Relaxed structures from a DFT study of As substituting for Si at the Σ13 (510)[001] symmetric tilt grain boundary in diamond-cubic Si

They can include metastable forms and reference structures, such as a clean host or a free molecule. Learned potentials proposed many of the starting structures, and made any amorphous part.

A periodic cell (AsSi231, charge +1), relaxed in r2SCAN:
232
Lattice="10.8885 0 0 5.4442 13.8801 0 0 0 31.4618" pbc="T T T"
Si 5.046 6.422 0.215
Si 10.489 6.42 0.216
Si 5.803 10.14 0.279
Si 11.246 10.14 0.279
Si 4.027 8.533 0.514
Si 9.471 8.532 0.514
Si 3.293 4.961 0.938
Si 8.736 4.958 0.941
Si 5.907 2.293 1.01
Si 11.352 2.292 1.008
Si 6.97 6.3 1.735
Si 12.414 6.3 1.735
Si 8.005 12.913 1.988
Si 13.446 12.912 1.986
Si 6.31 11.19 2.304
Si 11.751 11.189 2.305
Si 4.548 3.695 2.411
Si 9.993 3.691 2.413
Si 8.405 8.02 2.606
Si 13.848 8.02 2.606
Si 1.587 1.041 2.741
Si 7.027 1.038 2.744
Si 9.876 12.278 3.319
Si 15.32 12.277 3.311
Si 5.811 5.305 3.488
Si 11.256 5.303 3.487
Si 3.058 2.572 3.846
Si 8.495 2.573 3.847
Si 7.234 9.667 3.829
Si 12.675 9.664 3.829
Si 4.371 6.984 4.295
Si 9.816 6.982 4.293
Si 0.257 0.053 4.399
Si 5.701 0.058 4.409
Si 1.77 4.223 4.979
Si 7.211 4.224 4.983
Si 8.607 11.174 4.978
Si 14.051 11.178 4.969
Si 5.796 8.572 5.364
Si 11.236 8.571 5.364
Si 4.384 1.601 5.532
Si 9.846 1.608 5.524
Si 7.161 12.828 5.931
Si 12.59 12.795 5.94
Si 3.085 5.898 5.962
Si 8.526 5.901 5.96
Si 5.794 3.192 6.561
Si 11.239 3.204 6.565
Si 4.484 10.122 6.564
Si 9.945 10.128 6.568
Si 7.134 7.49 7.006
Si 12.579 7.488 7.003
Si 3.056 0.496 7.102
Si 8.457 0.529 7.055
Si 4.432 4.84 7.566
Si 9.876 4.849 7.565
Si 5.864 11.726 7.576
Si 11.262 11.769 7.609
Si 1.718 2.105 8.145
Si 8.545 9.05 8.114
Si 13.991 9.04 8.122
Si 7.148 2.112 8.176
Si 5.769 6.444 8.625
Si 11.213 6.451 8.626
Si 9.859 13.329 8.723
As 15.304 13.33 8.72
Si 12.66 10.677 9.145
Si 3.07 3.755 9.167
Si 8.517 3.762 9.16
Si 7.231 10.685 9.176
Si 5.798 1.044 9.767
Si 11.289 1.083 9.798
Si 4.428 8.002 9.785
Si 9.872 8.012 9.782
Si 7.102 5.348 10.196
Si 12.545 5.346 10.193
Si 8.522 12.248 10.366
Si 13.92 12.213 10.404
Si 4.487 2.725 10.747
Si 9.917 2.73 10.752
Si 5.881 9.631 10.75
Si 11.327 9.642 10.755
Si 2.978 6.885 11.32
Si 8.425 6.889 11.318
Si 7.1 13.824 11.449
Si 12.53 13.854 11.441
Si 5.777 4.374 11.882
Si 11.226 4.374 11.883
Si 4.529 11.149 11.906
Si 9.957 11.151 11.902
Si 3.087 1.645 12.241
Si 8.534 1.64 12.252
Si 7.154 8.542 12.414
Si 12.596 8.54 12.411
Si 4.303 5.904 12.985
Si 9.746 5.902 12.984
Si 5.679 12.803 13.135
Si 11.124 12.796 13.128
Si 1.823 3.251 13.322
Si 7.265 3.252 13.32
Si 9.03 9.629 13.426
Si 14.468 9.63 13.426
Si 5.281 7.909 13.741
Si 10.726 7.906 13.742
Si 4.245 0.641 13.993
Si 9.689 0.642 14.003
Si 8.629 4.649 14.722
Si 3.185 4.651 14.722
Si 6.012 1.982 14.791
Si 11.46 1.981 14.794
Si 6.751 12.286 15.223
Si 12.193 12.287 15.22
Si 2.323 0.518 15.517
Si 7.762 0.52 15.519
Si 8.526 10.678 15.452
Si 13.969 10.681 15.452
Si 5.084 3.74 16.021
Si 10.529 3.74 16.022
Si 5.839 7.46 15.956
Si 11.284 7.459 15.956
Si 6.859 5.349 16.253
Si 12.304 5.349 16.255
Si 7.593 8.919 16.677
Si 13.038 8.919 16.675
Si 4.979 11.589 16.753
Si 10.423 11.589 16.752
Si 3.915 7.581 17.474
Si 9.359 7.58 17.474
Si 2.883 0.97 17.73
Si 8.326 0.971 17.731
Si 4.578 2.691 18.047
Si 10.022 2.691 18.047
Si 11.786 10.188 18.15
Si 6.342 10.188 18.151
Si 2.483 5.86 18.349
Si 7.927 5.86 18.348
Si 9.303 12.845 18.486
Si 14.747 12.845 18.486
Si 1.01 1.604 19.056
Si 6.454 1.604 19.058
Si 5.074 8.579 19.226
Si 10.519 8.579 19.225
Si 3.653 4.213 19.571
Si 9.096 4.213 19.571
Si 7.831 11.312 19.587
Si 13.275 11.312 19.586
Si 6.513 6.9 20.032
Si 11.957 6.9 20.032
Si 16.074 13.828 20.149
Si 10.63 13.827 20.15
Si 2.281 2.702 20.717
Si 7.725 2.702 20.717
Si 9.12 9.661 20.72
Si 14.564 9.661 20.72
Si 5.095 5.308 21.103
Si 10.54 5.308 21.102
Si 6.504 12.283 21.272
Si 11.948 12.283 21.272
Si 3.733 1.069 21.682
Si 9.178 1.069 21.681
Si 7.805 7.983 21.698
Si 13.249 7.983 21.698
Si 6.385 3.749 22.305
Si 11.829 3.749 22.305
Si 5.093 10.691 22.301
Si 10.538 10.691 22.301
Si 3.749 6.389 22.739
Si 9.193 6.389 22.739
Si 7.839 13.386 22.837
Si 13.284 13.386 22.837
Si 5.063 2.111 23.342
Si 10.507 2.111 23.342
Si 6.453 9.039 23.3
Si 11.897 9.039 23.3
Si 2.34 4.829 23.851
Si 7.785 4.829 23.852
Si 9.175 11.781 23.894
Si 14.619 11.781 23.894
Si 5.117 7.434 24.357
Si 10.562 7.434 24.357
Si 1.027 0.552 24.454
Si 6.471 0.551 24.454
Si 3.663 3.191 24.888
Si 9.107 3.191 24.888
Si 7.816 10.13 24.893
Si 13.26 10.13 24.893
Si 6.456 5.871 25.512
Si 11.9 5.871 25.512
Si 5.083 12.838 25.495
Si 10.527 12.838 25.496
Si 3.782 8.537 25.922
Si 9.226 8.537 25.922
Si 2.373 1.632 26.091
Si 7.818 1.632 26.091
Si 5.003 4.239 26.476
Si 10.447 4.239 26.476
Si 6.398 11.16 26.474
Si 11.842 11.159 26.474
Si 7.908 6.993 27.044
Si 13.352 6.993 27.044
Si 3.791 0.041 27.161
Si 9.235 0.041 27.161
Si 6.375 2.727 27.622
Si 11.819 2.727 27.622
Si 5.109 9.509 27.607
Si 10.554 9.509 27.607
Si 7.797 12.242 27.968
Si 13.242 12.241 27.968
Si 3.732 5.337 28.136
Si 9.177 5.337 28.137
Si 6.581 7.976 28.708
Si 12.025 7.976 28.709
Si 5.206 1.08 28.845
Si 10.65 1.08 28.844
Si 9.064 10.632 29.043
Si 14.508 10.632 29.043
Si 1.856 4.25 29.146
Si 7.3 4.251 29.146
Si 5.605 5.971 29.464
Si 11.049 5.97 29.465
Si 6.637 13.24 29.719
Si 12.082 13.24 29.718
Si 7.702 9.23 30.442
Si 13.147 9.231 30.443
Si 4.872 11.9 30.517
Si 10.316 11.9 30.517
Si 4.138 1.592 30.939
Si 9.582 1.592 30.938
Si 2.365 3.202 31.172
Si 7.808 3.201 31.172
Si 8.563 13.362 31.235
Si 14.007 13.361 31.235

A periodic cell (AsSi231, charge +1), relaxed in r2SCAN:
232
Lattice="10.8885 0 0 5.4442 13.8801 0 0 0 31.4618" pbc="T T T"
Si 5.044 6.42 0.216
Si 10.489 6.423 0.214
Si 5.801 10.138 0.278
Si 11.247 10.141 0.278
Si 4.025 8.531 0.513
Si 9.471 8.534 0.515
Si 3.29 4.958 0.941
Si 8.736 4.963 0.939
Si 5.905 2.291 1.008
Si 11.348 2.295 1.005
Si 6.968 6.303 1.737
Si 12.413 6.301 1.735
Si 8.002 12.909 1.982
Si 13.448 12.915 1.991
Si 6.306 11.189 2.303
Si 11.756 11.187 2.305
Si 4.551 3.693 2.413
Si 9.989 3.693 2.41
Si 8.405 8.023 2.609
Si 13.848 8.02 2.607
Si 1.58 1.036 2.734
Si 7.025 1.043 2.746
Si 9.874 12.273 3.308
Si 15.321 12.273 3.32
Si 5.811 5.306 3.489
Si 11.251 5.305 3.485
Si 3.037 2.579 3.837
Si 8.499 2.573 3.847
Si 7.228 9.669 3.833
Si 12.678 9.665 3.832
Si 4.372 6.985 4.294
Si 9.814 6.982 4.296
Si 5.709 0.033 4.408
Si 0.25 0.068 4.402
Si 1.766 4.232 4.982
Si 7.21 4.222 4.981
Si 8.622 11.17 4.975
Si 14.052 11.174 4.979
Si 5.794 8.57 5.368
Si 11.238 8.57 5.365
Si 4.415 1.626 5.489
Si 9.819 1.599 5.537
Si 7.118 12.77 5.921
Si 12.605 12.81 5.947
Si 3.083 5.905 5.962
Si 8.528 5.897 5.964
Si 5.8 3.202 6.581
Si 11.232 3.197 6.552
Si 4.503 10.129 6.568
Si 9.945 10.122 6.574
Si 7.138 7.49 7.007
Si 12.583 7.496 7.007
As 3.051 0.498 7.105
Si 8.493 0.494 7.105
Si 9.878 4.846 7.572
Si 4.433 4.853 7.566
Si 5.818 11.763 7.628
Si 11.278 11.757 7.598
Si 8.548 9.045 8.123
Si 13.993 9.054 8.121
Si 1.677 2.143 8.195
Si 7.164 2.102 8.164
Si 11.217 6.449 8.626
Si 5.772 6.45 8.63
Si 15.296 13.327 8.726
Si 9.901 13.302 8.77
Si 3.09 3.763 9.171
Si 8.518 3.756 9.165
Si 7.225 10.679 9.162
Si 12.669 10.688 9.165
Si 11.244 1.027 9.779
Si 5.815 1.063 9.775
Si 4.429 8.01 9.784
Si 9.875 8.007 9.786
Si 7.105 5.346 10.196
Si 12.544 5.345 10.195
Si 8.499 12.241 10.374
Si 13.957 12.246 10.368
Si 9.935 2.726 10.746
Si 4.489 2.725 10.76
Si 5.881 9.64 10.754
Si 11.328 9.638 10.75
Si 2.982 6.885 11.318
Si 8.424 6.887 11.319
Si 7.095 13.84 11.448
Si 12.539 13.834 11.439
Si 5.783 4.376 11.886
Si 11.224 4.372 11.885
Si 4.511 11.152 11.9
Si 9.963 11.153 11.898
Si 3.09 1.64 12.249
Si 8.535 1.638 12.24
Si 7.154 8.543 12.412
Si 12.598 8.541 12.411
Si 4.305 5.904 12.986
Si 9.748 5.904 12.985
Si 5.678 12.797 13.128
Si 11.124 12.801 13.126
Si 7.272 3.25 13.319
Si 1.824 3.251 13.322
Si 9.028 9.631 13.423
Si 14.473 9.628 13.424
Si 5.282 7.909 13.741
Si 10.726 7.909 13.74
Si 4.248 0.641 13.999
Si 9.69 0.64 13.995
Si 8.631 4.65 14.721
Si 3.186 4.65 14.722
Si 6.017 1.981 14.791
Si 11.458 1.981 14.791
Si 6.749 12.287 15.218
Si 12.194 12.287 15.217
Si 8.525 10.68 15.449
Si 13.969 10.679 15.449
Si 2.321 0.52 15.516
Si 7.767 0.519 15.515
Si 5.087 3.739 16.02
Si 10.53 3.74 16.021
Si 5.84 7.459 15.955
Si 11.284 7.46 15.954
Si 6.86 5.349 16.252
Si 12.304 5.349 16.253
Si 7.594 8.92 16.674
Si 13.038 8.92 16.675
Si 10.424 11.59 16.75
Si 4.979 11.589 16.75
Si 3.916 7.581 17.473
Si 9.36 7.581 17.473
Si 2.883 0.97 17.729
Si 8.327 0.97 17.728
Si 4.579 2.69 18.045
Si 10.023 2.69 18.046
Si 6.342 10.188 18.148
Si 11.786 10.188 18.149
Si 2.483 5.861 18.347
Si 7.928 5.86 18.347
Si 9.303 12.845 18.484
Si 14.747 12.844 18.484
Si 1.01 1.604 19.056
Si 6.455 1.603 19.055
Si 5.075 8.579 19.224
Si 10.519 8.579 19.224
Si 3.653 4.213 19.569
Si 9.097 4.213 19.57
Si 7.831 11.312 19.585
Si 13.275 11.312 19.585
Si 6.513 6.9 20.031
Si 11.957 6.9 20.031
Si 10.63 13.827 20.148
Si 16.074 13.827 20.148
Si 2.281 2.702 20.716
Si 7.725 2.702 20.716
Si 9.12 9.661 20.718
Si 14.564 9.661 20.718
Si 5.095 5.308 21.101
Si 10.54 5.308 21.101
Si 6.504 12.283 21.27
Si 11.948 12.283 21.27
Si 3.733 1.069 21.68
Si 9.178 1.069 21.68
Si 7.805 7.983 21.697
Si 13.249 7.983 21.697
Si 6.384 3.749 22.304
Si 11.829 3.749 22.304
Si 5.093 10.691 22.299
Si 10.537 10.691 22.299
Si 3.748 6.389 22.738
Si 9.193 6.389 22.738
Si 7.839 13.386 22.835
Si 13.283 13.386 22.835
Si 5.062 2.111 23.341
Si 10.506 2.111 23.341
Si 6.453 9.039 23.298
Si 11.897 9.04 23.299
Si 2.34 4.829 23.85
Si 7.784 4.829 23.85
Si 9.175 11.781 23.893
Si 14.619 11.781 23.892
Si 5.117 7.435 24.356
Si 10.561 7.435 24.356
Si 1.026 0.551 24.453
Si 6.47 0.552 24.453
Si 3.662 3.191 24.887
Si 9.106 3.191 24.887
Si 7.815 10.13 24.892
Si 13.259 10.13 24.892
Si 6.455 5.872 25.511
Si 11.899 5.872 25.511
Si 5.082 12.838 25.494
Si 10.526 12.838 25.495
Si 3.781 8.538 25.921
Si 9.225 8.537 25.921
Si 2.373 1.633 26.09
Si 7.817 1.633 26.089
Si 5.002 4.239 26.476
Si 10.446 4.239 26.476
Si 6.397 11.159 26.473
Si 11.841 11.16 26.473
Si 7.907 6.993 27.043
Si 13.351 6.994 27.043
Si 3.789 0.041 27.16
Si 9.234 0.041 27.159
Si 6.374 2.728 27.621
Si 11.818 2.728 27.622
Si 5.108 9.509 27.607
Si 10.552 9.509 27.606
Si 7.796 12.241 27.967
Si 13.241 12.242 27.968
Si 3.731 5.337 28.136
Si 9.175 5.337 28.136
Si 6.58 7.976 28.708
Si 12.024 7.976 28.707
Si 5.205 1.081 28.843
Si 10.648 1.081 28.843
Si 9.063 10.632 29.042
Si 14.507 10.633 29.043
Si 1.855 4.252 29.145
Si 7.298 4.251 29.146
Si 5.603 5.97 29.464
Si 11.048 5.971 29.463
Si 6.635 13.24 29.718
Si 12.08 13.24 29.719
Si 7.702 9.231 30.442
Si 13.146 9.231 30.441
Si 4.87 11.9 30.518
Si 10.315 11.9 30.516
Si 4.135 1.592 30.937
Si 9.579 1.593 30.936
Si 2.363 3.202 31.171
Si 7.806 3.204 31.172
Si 8.561 13.361 31.232
Si 14.005 13.363 31.238

A periodic cell (AsSi231, charge +1), relaxed in r2SCAN:
232
Lattice="10.8885 0 0 5.4442 13.8801 0 0 0 31.4618" pbc="T T T"
Si 5.046 6.421 0.214
Si 10.49 6.42 0.214
Si 5.803 10.14 0.281
Si 11.247 10.139 0.275
Si 4.028 8.533 0.512
Si 9.472 8.532 0.512
Si 3.294 4.96 0.938
Si 8.736 4.96 0.938
Si 5.906 2.289 1.012
Si 11.352 2.295 1.009
Si 6.97 6.3 1.735
Si 12.414 6.299 1.735
Si 8 12.916 1.986
Si 13.45 12.913 1.985
Si 6.309 11.189 2.308
Si 11.754 11.191 2.299
Si 4.547 3.692 2.411
Si 9.991 3.695 2.412
Si 8.406 8.02 2.605
Si 13.852 8.016 2.604
Si 1.581 1.041 2.744
Si 7.033 1.038 2.748
Si 9.877 12.278 3.307
Si 15.32 12.282 3.316
Si 5.812 5.302 3.486
Si 11.258 5.304 3.489
Si 3.054 2.572 3.845
Si 8.501 2.575 3.849
Si 7.236 9.662 3.833
Si 12.679 9.667 3.821
Si 4.372 6.98 4.293
Si 9.813 6.981 4.295
Si 0.255 0.058 4.408
Si 5.687 0.06 4.405
Si 1.764 4.218 4.984
Si 7.211 4.224 4.982
Si 8.598 11.197 4.967
Si 14.059 11.163 4.974
Si 5.794 8.569 5.365
Si 11.253 8.564 5.359
Si 4.384 1.609 5.535
Si 9.825 1.599 5.532
Si 7.142 12.814 5.945
Si 12.634 12.84 5.908
Si 3.084 5.894 5.96
Si 8.53 5.896 5.964
Si 9.907 10.092 6.538
Si 5.795 3.198 6.566
Si 11.239 3.187 6.568
Si 4.51 10.131 6.57
Si 7.139 7.49 7.003
Si 12.58 7.481 7.007
Si 3.041 0.501 7.086
Si 8.499 0.507 7.118
Si 4.433 4.845 7.567
Si 9.877 4.838 7.568
Si 5.824 11.771 7.611
As 11.268 11.766 7.613
Si 8.54 9.047 8.138
Si 13.997 9.039 8.104
Si 1.712 2.102 8.169
Si 7.154 2.111 8.161
Si 11.214 6.44 8.628
Si 5.769 6.45 8.626
Si 15.31 13.33 8.726
Si 9.82 13.376 8.755
Si 3.074 3.754 9.162
Si 8.517 3.756 9.166
Si 7.216 10.69 9.161
Si 12.7 10.654 9.206
Si 11.249 1.047 9.77
Si 5.821 1.053 9.775
Si 4.428 8.01 9.788
Si 9.872 7.996 9.787
Si 7.1 5.344 10.195
Si 12.548 5.341 10.196
Si 8.504 12.236 10.377
Si 13.963 12.265 10.37
Si 4.482 2.721 10.748
Si 9.931 2.724 10.748
Si 5.881 9.64 10.752
Si 11.306 9.633 10.762
Si 2.978 6.885 11.318
Si 8.419 6.883 11.323
Si 7.092 13.846 11.438
Si 12.537 13.841 11.447
Si 5.778 4.37 11.882
Si 11.222 4.372 11.883
Si 4.512 11.151 11.899
Si 9.955 11.157 11.909
Si 3.089 1.64 12.247
Si 8.536 1.643 12.245
Si 7.151 8.542 12.413
Si 12.601 8.542 12.413
Si 4.302 5.901 12.984
Si 9.748 5.902 12.985
Si 5.68 12.801 13.123
Si 11.125 12.803 13.131
Si 1.823 3.251 13.32
Si 7.268 3.25 13.32
Si 9.026 9.628 13.427
Si 14.473 9.631 13.426
Si 5.28 7.907 13.741
Si 10.724 7.909 13.741
Si 4.246 0.643 13.998
Si 9.691 0.642 13.996
Si 3.185 4.65 14.721
Si 8.629 4.65 14.722
Si 6.015 1.982 14.793
Si 11.459 1.982 14.793
Si 6.748 12.287 15.216
Si 12.194 12.288 15.22
Si 2.321 0.519 15.516
Si 7.767 0.52 15.517
Si 8.524 10.681 15.452
Si 13.969 10.681 15.452
Si 5.085 3.74 16.021
Si 10.529 3.74 16.021
Si 5.839 7.46 15.956
Si 11.285 7.461 15.955
Si 6.859 5.349 16.253
Si 12.303 5.349 16.253
Si 7.593 8.92 16.675
Si 13.038 8.92 16.676
Si 4.979 11.59 16.751
Si 10.423 11.59 16.752
Si 3.915 7.581 17.474
Si 9.359 7.581 17.473
Si 2.882 0.97 17.729
Si 8.327 0.971 17.73
Si 4.578 2.69 18.046
Si 10.023 2.691 18.047
Si 6.341 10.189 18.15
Si 11.786 10.189 18.15
Si 2.483 5.86 18.347
Si 7.928 5.861 18.347
Si 9.303 12.845 18.485
Si 14.747 12.845 18.485
Si 1.01 1.604 19.057
Si 6.454 1.604 19.056
Si 5.075 8.579 19.225
Si 10.519 8.579 19.224
Si 3.652 4.213 19.57
Si 9.097 4.214 19.57
Si 7.831 11.312 19.586
Si 13.275 11.312 19.586
Si 6.513 6.9 20.031
Si 11.957 6.9 20.032
Si 10.63 13.828 20.149
Si 16.074 13.827 20.149
Si 2.281 2.702 20.716
Si 7.725 2.702 20.716
Si 9.12 9.661 20.719
Si 14.564 9.661 20.719
Si 5.095 5.308 21.102
Si 10.54 5.308 21.102
Si 6.504 12.283 21.271
Si 11.948 12.284 21.271
Si 3.734 1.069 21.681
Si 9.178 1.069 21.681
Si 7.805 7.983 21.697
Si 13.249 7.983 21.697
Si 6.385 3.749 22.304
Si 11.829 3.749 22.304
Si 5.094 10.691 22.3
Si 10.538 10.691 22.3
Si 3.749 6.389 22.739
Si 9.193 6.389 22.739
Si 7.84 13.386 22.836
Si 13.284 13.386 22.836
Si 5.063 2.111 23.341
Si 10.507 2.111 23.341
Si 6.453 9.039 23.299
Si 11.897 9.039 23.299
Si 2.341 4.829 23.851
Si 7.785 4.829 23.851
Si 9.176 11.781 23.893
Si 14.619 11.781 23.893
Si 5.118 7.434 24.356
Si 10.562 7.434 24.356
Si 1.027 0.551 24.453
Si 6.471 0.551 24.453
Si 3.663 3.191 24.888
Si 9.107 3.191 24.888
Si 7.816 10.129 24.892
Si 13.26 10.13 24.892
Si 6.456 5.871 25.511
Si 11.9 5.871 25.511
Si 5.083 12.838 25.495
Si 10.528 12.837 25.495
Si 3.782 8.537 25.921
Si 9.227 8.537 25.921
Si 2.374 1.632 26.09
Si 7.818 1.632 26.09
Si 5.003 4.239 26.476
Si 10.447 4.238 26.476
Si 6.398 11.159 26.473
Si 11.843 11.159 26.473
Si 7.908 6.993 27.044
Si 13.353 6.993 27.043
Si 3.791 0.04 27.16
Si 9.236 0.041 27.16
Si 6.375 2.727 27.622
Si 11.82 2.727 27.621
Si 5.11 9.509 27.606
Si 10.554 9.509 27.606
Si 7.797 12.241 27.967
Si 13.242 12.241 27.968
Si 3.733 5.337 28.136
Si 9.177 5.336 28.137
Si 6.582 7.976 28.708
Si 12.026 7.975 28.707
Si 5.205 1.08 28.844
Si 10.65 1.081 28.844
Si 9.064 10.632 29.042
Si 14.509 10.632 29.043
Si 7.3 4.249 29.147
Si 1.857 4.25 29.145
Si 5.605 5.97 29.463
Si 11.05 5.97 29.463
Si 6.637 13.24 29.718
Si 12.082 13.24 29.718
Si 7.703 9.231 30.442
Si 13.147 9.23 30.44
Si 4.873 11.9 30.518
Si 10.316 11.9 30.516
Si 4.137 1.591 30.939
Si 9.583 1.593 30.938
Si 2.364 3.202 31.171
Si 7.808 3.2 31.173
Si 8.562 13.361 31.234
Si 14.008 13.363 31.233

A periodic cell (AsSi231, charge +1), relaxed in r2SCAN:
232
Lattice="10.8885 0 0 5.4442 13.8801 0 0 0 31.4618" pbc="T T T"
Si 5.045 6.422 0.219
Si 10.489 6.422 0.219
Si 5.802 10.142 0.283
Si 11.246 10.141 0.283
Si 4.027 8.533 0.518
Si 9.471 8.533 0.517
Si 3.293 4.961 0.94
Si 8.737 4.96 0.941
Si 5.907 2.292 1.012
Si 11.351 2.292 1.012
Si 6.97 6.3 1.738
Si 12.415 6.3 1.738
Si 8.005 12.912 1.992
Si 13.448 12.912 1.992
Si 6.309 11.191 2.309
Si 11.753 11.19 2.309
Si 4.547 3.693 2.413
Si 9.991 3.692 2.413
Si 8.403 8.021 2.61
Si 13.848 8.02 2.611
Si 1.583 1.038 2.747
Si 7.028 1.038 2.747
Si 9.877 12.278 3.32
Si 15.321 12.278 3.319
Si 5.811 5.302 3.489
Si 11.256 5.302 3.489
Si 3.056 2.57 3.848
Si 8.5 2.57 3.849
Si 7.234 9.668 3.833
Si 12.679 9.667 3.834
Si 4.373 6.981 4.298
Si 9.818 6.982 4.294
Si 0.257 0.055 4.411
Si 5.703 0.054 4.412
Si 1.768 4.221 4.982
Si 7.212 4.221 4.982
Si 8.606 11.179 4.979
Si 14.051 11.179 4.979
Si 5.792 8.573 5.366
Si 11.237 8.572 5.365
Si 4.384 1.598 5.532
Si 9.828 1.599 5.535
Si 7.153 12.812 5.942
Si 12.599 12.813 5.944
Si 3.082 5.896 5.965
Si 8.527 5.899 5.96
Si 5.794 3.191 6.562
Si 11.238 3.193 6.564
Si 4.502 10.132 6.568
Si 9.947 10.131 6.567
Si 7.138 7.493 7.002
Si 12.582 7.491 7.004
Si 3.047 0.495 7.095
Si 8.495 0.495 7.1
Si 4.436 4.839 7.567
Si 9.879 4.845 7.563
Si 5.827 11.768 7.604
Si 11.27 11.768 7.602
Si 8.549 9.051 8.115
Si 13.991 9.05 8.115
Si 1.714 2.1 8.154
Si 7.159 2.102 8.153
Si 5.77 6.448 8.62
Si 11.215 6.449 8.625
Si 9.86 13.328 8.71
Si 15.31 13.33 8.717
Si 3.069 3.748 9.161
Si 8.517 3.753 9.155
Si 7.223 10.686 9.152
Si 12.667 10.689 9.151
Si 5.803 1.041 9.749
Si 11.253 1.047 9.758
Si 4.431 8.009 9.776
Si 9.874 8.013 9.781
Si 7.107 5.347 10.183
Si 12.551 5.345 10.19
Si 8.515 12.249 10.348
Si 13.966 12.239 10.351
Si 4.504 2.724 10.739
Si 9.937 2.724 10.734
Si 5.887 9.638 10.742
Si 11.332 9.645 10.746
Si 2.98 6.889 11.31
Si 8.425 6.887 11.312
Si 7.091 13.826 11.426
Si 12.556 13.85 11.404
Si 5.776 4.385 11.872
Si 11.22 4.372 11.872
Si 4.513 11.146 11.889
Si 9.941 11.15 11.889
Si 8.54 1.643 12.228
Si 3.06 1.66 12.208
Si 7.153 8.54 12.405
Si 12.597 8.541 12.406
Si 4.302 5.91 12.978
Si 9.747 5.903 12.978
Si 5.677 12.796 13.113
Si 11.188 12.762 13.089
Si 1.819 3.259 13.327
Si 7.276 3.261 13.29
Si 9.028 9.625 13.42
Si 14.474 9.628 13.416
Si 5.283 7.911 13.739
Si 10.726 7.907 13.736
As 4.248 0.635 13.998
Si 9.683 0.634 13.981
Si 3.181 4.662 14.717
Si 8.624 4.653 14.717
Si 6.057 2.015 14.809
Si 11.427 1.995 14.783
Si 6.744 12.267 15.202
Si 12.188 12.284 15.227
Si 8.527 10.67 15.448
Si 13.97 10.676 15.442
Si 7.773 0.508 15.517
Si 2.231 0.524 15.574
Si 5.067 3.748 16.025
Si 10.52 3.754 16.025
Si 5.835 7.457 15.952
Si 11.281 7.463 15.951
Si 6.857 5.347 16.252
Si 12.302 5.355 16.255
Si 7.589 8.916 16.676
Si 13.035 8.922 16.674
Si 4.976 11.59 16.751
Si 10.417 11.581 16.755
Si 3.913 7.583 17.473
Si 9.358 7.579 17.472
Si 8.324 0.973 17.731
Si 2.898 0.976 17.75
Si 10.019 2.693 18.046
Si 4.584 2.7 18.055
Si 6.34 10.187 18.149
Si 11.786 10.185 18.152
Si 2.479 5.865 18.35
Si 7.923 5.859 18.349
Si 9.306 12.839 18.49
Si 14.745 12.847 18.486
Si 1.005 1.608 19.059
Si 6.455 1.605 19.062
Si 5.071 8.58 19.225
Si 10.514 8.578 19.226
Si 3.649 4.22 19.575
Si 9.095 4.215 19.573
Si 7.827 11.31 19.588
Si 13.273 11.312 19.588
Si 6.511 6.902 20.033
Si 11.955 6.902 20.035
Si 10.63 13.828 20.154
Si 16.072 13.828 20.151
Si 2.281 2.704 20.719
Si 7.726 2.704 20.721
Si 9.118 9.661 20.721
Si 14.563 9.662 20.722
Si 5.095 5.311 21.106
Si 10.538 5.31 21.105
Si 6.502 12.284 21.274
Si 11.948 12.284 21.275
Si 3.733 1.07 21.685
Si 9.177 1.07 21.685
Si 7.803 7.984 21.7
Si 13.247 7.985 21.7
Si 6.384 3.751 22.308
Si 11.827 3.75 22.307
Si 5.092 10.692 22.303
Si 10.536 10.692 22.303
Si 3.747 6.391 22.743
Si 9.192 6.39 22.742
Si 7.837 13.387 22.839
Si 13.283 13.387 22.84
Si 5.062 2.113 23.345
Si 10.506 2.112 23.346
Si 6.452 9.041 23.302
Si 11.896 9.041 23.302
Si 2.34 4.83 23.853
Si 7.784 4.831 23.855
Si 9.174 11.782 23.896
Si 14.619 11.782 23.897
Si 5.116 7.436 24.36
Si 10.56 7.436 24.359
Si 1.026 0.553 24.457
Si 6.47 0.553 24.457
Si 3.662 3.193 24.891
Si 9.106 3.193 24.892
Si 7.815 10.131 24.895
Si 13.259 10.131 24.896
Si 6.455 5.873 25.515
Si 11.899 5.873 25.514
Si 5.082 12.839 25.499
Si 10.526 12.839 25.498
Si 3.781 8.539 25.925
Si 9.226 8.539 25.925
Si 2.373 1.633 26.094
Si 7.817 1.633 26.094
Si 5.003 4.24 26.479
Si 10.447 4.24 26.479
Si 6.397 11.161 26.477
Si 11.841 11.161 26.477
Si 7.907 6.995 27.047
Si 13.351 6.994 27.047
Si 3.791 0.042 27.164
Si 9.235 0.042 27.164
Si 6.374 2.728 27.625
Si 11.818 2.728 27.625
Si 5.108 9.51 27.61
Si 10.553 9.51 27.61
Si 7.797 12.242 27.971
Si 13.241 12.242 27.971
Si 3.732 5.338 28.139
Si 9.176 5.338 28.139
Si 6.581 7.978 28.711
Si 12.025 7.977 28.711
Si 5.205 1.081 28.849
Si 10.649 1.081 28.849
Si 9.062 10.633 29.046
Si 14.507 10.633 29.046
Si 1.856 4.251 29.15
Si 7.3 4.251 29.15
Si 5.604 5.972 29.467
Si 11.048 5.972 29.467
Si 6.638 13.241 29.722
Si 12.082 13.241 29.722
Si 7.701 9.232 30.446
Si 13.146 9.231 30.446
Si 4.872 11.901 30.519
Si 10.316 11.901 30.519
Si 4.137 1.593 30.942
Si 9.581 1.593 30.942
Si 2.363 3.202 31.175
Si 7.807 3.202 31.175
Si 8.563 13.362 31.24
Si 14.007 13.362 31.24
